Relaxed structures: R-3c TeO3(01-12) on Pnna GeAsSe(001)

2 cells of TeO3(01-12) on 1 of GeAsSe(001), with [01-1-1] along [100]; the film is strained by +4.3% and −1.7% in the plane and +0.1% along its normal. The learned potential PET-MAD placed the film on the substrate, for up to three pairs of terminations. DFT then relaxed up to 6 Å on each side of the interface, with the rest of the substrate held and the rest of the film rigid, and the same atoms of each slab alone.

The interface (16 As, 16 Ge, 72 O, 16 Se and 24 Te atoms), relaxed in r2SCAN+rVV10:
144
Lattice="5.0911 0 0 0 10.1889 0 0 0 57.6" pbc="T T F"
Se 4.739 1.583 6.842
Se 2.9 8.609 6.84
As 2.148 4.232 7.118
As 0.402 5.965 7.117
Ge 3.823 0 8.324
Ge 1.03 2.556 8.516
Ge 1.521 7.64 8.518
Ge 3.821 5.096 8.721
As 2.145 0.879 9.917
As 0.406 9.315 9.922
Se 4.718 3.491 10.196
Se 2.925 6.698 10.196
Se 2.181 3.502 12.819
Se 0.365 6.687 12.819
As 4.691 0.873 13.054
As 2.945 9.316 13.054
Ge 1.273 5.094 14.305
Ge 3.595 2.547 14.481
Ge 4.041 7.642 14.481
Ge 1.273 0 14.656
As 4.691 4.222 15.907
As 2.945 5.967 15.907
Se 2.181 1.592 16.142
Se 0.365 8.597 16.142
Se 4.726 1.592 18.741
Se 2.91 8.597 18.741
As 2.146 4.222 18.976
As 0.4 5.967 18.976
Ge 3.818 0 20.227
Ge 1.05 2.547 20.402
Ge 1.496 7.642 20.402
Ge 3.818 5.094 20.578
As 2.146 0.873 21.828
As 0.4 9.316 21.828
Se 4.726 3.502 22.064
Se 2.91 6.687 22.064
As 4.45 0.832 24.659
Se 0.488 6.679 24.702
As 2.813 9.123 24.667
Se 2.177 3.785 25.136
Ge 1.066 10.048 26.118
Ge 3.967 7.577 26.212
Ge 3.709 2.442 26.392
Ge 1.188 5.423 26.672
Se 2.192 1.12 27.827
As 3.61 5.661 27.798
Se 0.122 8.76 27.825
As 0.461 2.807 28.468
O 3.837 6.681 29.202
O 4.37 1.823 29.254
O 0.644 5.11 30.446
O 3.36 9.708 30.439
O 3.265 4.415 30.458
O 0.822 0.135 30.58
Te 1.732 8.52 30.948
Te 4.326 0.963 31.115
Te 1.671 3.483 31.069
Te 4.181 6.03 31.119
O 2.675 1.873 31.452
O 5.054 7.651 31.462
O 0.067 2.596 31.718
O 2.564 6.763 31.657
O 1.917 4.151 32.821
O 4.491 5.266 32.846
O 1.86 9.159 32.773
O 4.405 0.215 32.865
O 3.603 2.502 34.122
O 1.056 6.919 34.145
O 3.617 7.592 34.119
O 1.063 1.831 34.156
Te 4.551 0.887 34.63
Te 2.013 3.441 34.619
Te 4.553 5.981 34.619
Te 2.012 8.531 34.588
O 0.41 4.364 35.121
O 2.924 5.077 35.069
O 0.41 9.458 35.121
O 2.924 10.172 35.069
O 4.635 1.578 36.405
O 2.224 2.74 36.398
O 4.635 6.672 36.405
O 2.224 7.835 36.398
O 3.935 4.335 37.732
O 1.36 5.047 37.68
O 3.935 9.429 37.732
O 1.36 10.142 37.68
Te 4.846 0.884 38.177
Te 2.299 3.432 38.178
Te 4.846 5.979 38.177
Te 2.299 8.526 38.178
O 0.663 2.53 38.622
O 0.663 7.624 38.622
O 3.24 1.817 38.674
O 3.24 6.911 38.674
O 5.054 0.193 39.951
O 2.374 4.125 39.958
O 5.054 5.287 39.951
O 2.374 9.22 39.958
O 4.19 2.5 41.233
O 4.19 7.595 41.233
O 1.674 1.788 41.285
O 1.674 6.882 41.285
Te 0.038 0.885 41.731
Te 2.585 3.432 41.73
Te 0.038 5.979 41.731
Te 2.585 8.526 41.73
O 0.979 4.364 42.227
O 3.493 5.077 42.175
O 0.979 9.458 42.227
O 3.493 10.172 42.175
O 0.113 1.578 43.511
O 2.793 2.74 43.504
O 0.113 6.672 43.511
O 2.793 7.835 43.504
O 4.504 4.335 44.838
O 1.929 5.047 44.786
O 4.504 9.429 44.838
O 1.929 10.142 44.786
Te 0.319 0.885 45.26
Te 2.877 3.431 45.337
Te 0.319 5.98 45.26
Te 2.877 8.525 45.337
O 3.813 1.798 45.835
O 1.256 2.491 45.801
O 3.813 6.892 45.835
O 1.256 7.586 45.801
O 0.464 0.128 47.022
O 0.464 5.223 47.022
O 3.005 4.106 47.177
O 3.005 9.201 47.177
O 2.192 1.862 48.382
O 4.822 2.586 48.439
O 2.192 6.956 48.382
O 4.822 7.681 48.439
Te 0.594 0.902 48.714
Te 0.594 5.996 48.714
Te 3.155 3.471 49.056
Te 3.155 8.566 49.056
O 4.111 0.111 49.421
O 4.111 5.205 49.421
O 1.539 4.535 49.507
O 1.539 9.63 49.507
O 3.24 2.877 50.748
O 3.24 7.971 50.748

The strained slab of R-3c TeO3(01-12) alone (72 O and 24 Te atoms), relaxed in r2SCAN+rVV10:
96
Lattice="5.0911 0 0 0 10.1889 0 0 0 35.84" pbc="T T F"
O 4.188 1.428 7.152
O 4.187 6.522 7.152
O 0.793 4.857 8.418
O 0.793 9.951 8.418
O 3.312 4.204 8.509
O 3.312 9.299 8.509
Te 4.271 0.844 8.823
Te 4.271 5.939 8.823
Te 1.742 3.403 9.172
Te 1.742 8.497 9.172
O 2.614 1.739 9.452
O 0.16 2.442 9.499
O 2.614 6.833 9.452
O 0.16 7.536 9.499
O 4.418 0.229 10.72
O 4.418 5.323 10.719
O 1.862 4.154 10.866
O 1.862 9.249 10.866
O 1.057 1.839 12.111
O 3.593 2.51 12.074
O 1.057 6.933 12.111
O 3.593 7.605 12.074
Te 4.541 0.884 12.537
Te 4.541 5.978 12.537
Te 2.008 3.434 12.621
Te 2.008 8.529 12.621
O 2.918 5.077 13.035
O 2.918 10.172 13.035
O 0.404 4.364 13.087
O 0.404 9.458 13.087
O 4.629 1.578 14.371
O 2.218 2.74 14.364
O 4.629 6.673 14.371
O 2.218 7.835 14.364
O 1.354 5.048 15.646
O 1.354 10.142 15.646
O 3.929 4.335 15.698
O 3.929 9.43 15.698
Te 4.84 0.885 16.143
Te 2.293 3.432 16.144
Te 4.84 5.979 16.143
Te 2.293 8.527 16.144
O 3.234 1.817 16.64
O 0.657 2.53 16.588
O 3.234 6.911 16.64
O 0.657 7.625 16.588
O 5.048 0.193 17.917
O 2.368 4.125 17.924
O 5.048 5.288 17.917
O 2.368 9.22 17.924
O 4.184 2.5 19.199
O 4.184 7.595 19.199
O 1.668 1.788 19.251
O 1.668 6.882 19.251
Te 0.032 0.885 19.697
Te 2.579 3.432 19.696
Te 0.032 5.979 19.697
Te 2.579 8.526 19.696
O 3.487 5.077 20.141
O 3.487 10.172 20.141
O 0.973 4.364 20.193
O 0.973 9.458 20.193
O 0.107 1.578 21.477
O 2.787 2.74 21.47
O 0.107 6.673 21.477
O 2.787 7.835 21.47
O 4.498 4.335 22.804
O 1.923 5.048 22.752
O 4.498 9.43 22.804
O 1.923 10.142 22.752
Te 0.313 0.885 23.226
Te 0.313 5.98 23.226
Te 2.871 3.431 23.303
Te 2.871 8.525 23.303
O 3.807 1.798 23.801
O 1.251 2.492 23.767
O 3.807 6.892 23.801
O 1.251 7.586 23.767
O 0.458 0.128 24.988
O 0.458 5.223 24.988
O 2.999 4.106 25.143
O 2.999 9.201 25.143
O 2.186 1.862 26.349
O 2.186 6.957 26.349
O 4.816 2.586 26.406
O 4.816 7.681 26.406
Te 0.588 0.902 26.68
Te 0.588 5.996 26.68
Te 3.149 3.471 27.023
Te 3.149 8.566 27.023
O 4.105 0.111 27.387
O 4.105 5.206 27.387
O 1.533 4.536 27.474
O 1.533 9.63 27.474
O 3.234 2.877 28.714
O 3.234 7.971 28.714
